Relaxed surfaces of BiScO4 (Cmmm)

Miller indices refer to the conventional cell with roughly a = 6.7 Å, b = 6.9 Å, c = 3.3 Å. A slab's termination, or an adsorbate's site, needn't be the most stable one. Unless it was free, the lattice is the bulk crystal's, which may come from another functional.

A (010) slab (6 Bi, 24 O and 6 Sc atoms), relaxed in r2SCAN+rVV10 with the first 12 atoms held:
36
Lattice="3.2784 0 0 0 6.7165 0 0 0 35.0309" pbc="T T F"
O 1.639 0 14.413
Bi 0 0 15.775
O 0 2.054 15.775
Sc 1.639 3.358 15.775
O 0 4.662 15.775
O 1.639 0 17.136
O 1.639 3.358 17.895
Sc 1.639 0 19.256
O 0 1.304 19.256
Bi 0 3.358 19.256
O 0 5.413 19.256
O 1.639 3.358 20.618
O 1.639 0 7.404
Bi 0 0 8.689
O 0 2.097 8.731
O 0 4.62 8.731
Sc 1.639 3.358 8.94
O 1.639 0 10.142
O 1.639 3.358 10.961
Sc 1.639 0 12.234
O 0 1.314 12.293
Bi 0 3.358 12.336
O 0 5.403 12.293
O 1.639 3.358 13.669
O 1.639 0 21.362
Bi 0 0 22.695
O 0 2.044 22.738
O 0 4.672 22.738
Sc 1.639 3.358 22.797
O 1.639 0 24.07
O 1.639 3.358 24.889
Sc 1.639 0 26.091
O 0 1.261 26.3
Bi 0 3.358 26.342
O 0 5.455 26.3
O 1.639 3.358 27.627
